Relaxed crystal structures

RbSnO(AsO4) (Pna21), relaxed in HSE06:
{"group": "Pna2_1", "cell": {"a": 13.671, "b": 6.823, "c": 10.976}, "sites": [["Rb", "4a", 0.1115, 0.189, 0], ["Rb", "4a", 0.1225, 0.7797, 0.256], ["Sn", "4a", 0.1263, 0.4994, 0.5669], ["Sn", "4a", 0.2496, 0.7538, 0.8159], ["As", "4a", 0.0021, 0.6659, 0.8181], ["As", "4a", 0.1761, 0.0027, 0.5649], ["O", "4a", 0.0127, 0.4882, 0.4369], ["O", "4a", 0.0146, 0.5222, 0.6936], ["O", "4a", 0.0968, 0.1927, 0.2934], ["O", "4a", 0.099, 0.8126, 0.8416], ["O", "4a", 0.1043, 0.1969, 0.5934], ["O", "4a", 0.104, 0.8077, 0.5369], ["O", "4a", 0.2221, 0.4664, 0.4328], ["O", "4a", 0.2295, 0.5495, 0.6897], ["O", "4a", 0.2456, 0.4669, 0.1809], ["O", "4a", 0.2496, 0.5311, 0.9435]]}

CaSnGeO5 (P-1), relaxed in HSE06:
{"group": "P-1", "cell": {"a": 5.607, "b": 5.731, "c": 7.284, "alpha": 104.94, "beta": 102.56, "gamma": 106.6}, "sites": [["Ca", "2i", 0.6596, 0.3231, 0.2726], ["Sn", "1a", 0, 0, 0], ["Sn", "1b", 0, 0, 0.5], ["Ge", "2i", 0.3158, 0.6777, 0.2469], ["O", "2i", 0.9103, 0.078, 0.2513], ["O", "2i", 0.9179, 0.3288, 0.6257], ["O", "2i", 0.6863, 0.111, 0.8887], ["O", "2i", 0.7252, 0.629, 0.9081], ["O", "2i", 0.3878, 0.2483, 0.5666]]}

InGaSnO5 (Pnma), relaxed in HSE06:
{"group": "Pnma", "cell": {"a": 10.475, "b": 3.825, "c": 10.326}, "sites": [["In", "4c", 0.2535, 0.25, 0.0605], ["Ga", "4c", 0.0589, 0.25, 0.3889], ["Sn", "4c", 0.4398, 0.25, 0.3792], ["O", "4c", 0.2579, 0.25, 0.4675], ["O", "4c", 0.6134, 0.25, 0.2933], ["O", "4c", 0.8936, 0.25, 0.3035], ["O", "4c", 0.5601, 0.25, 0.5563], ["O", "4c", 0.9333, 0.25, 0.5572]]}
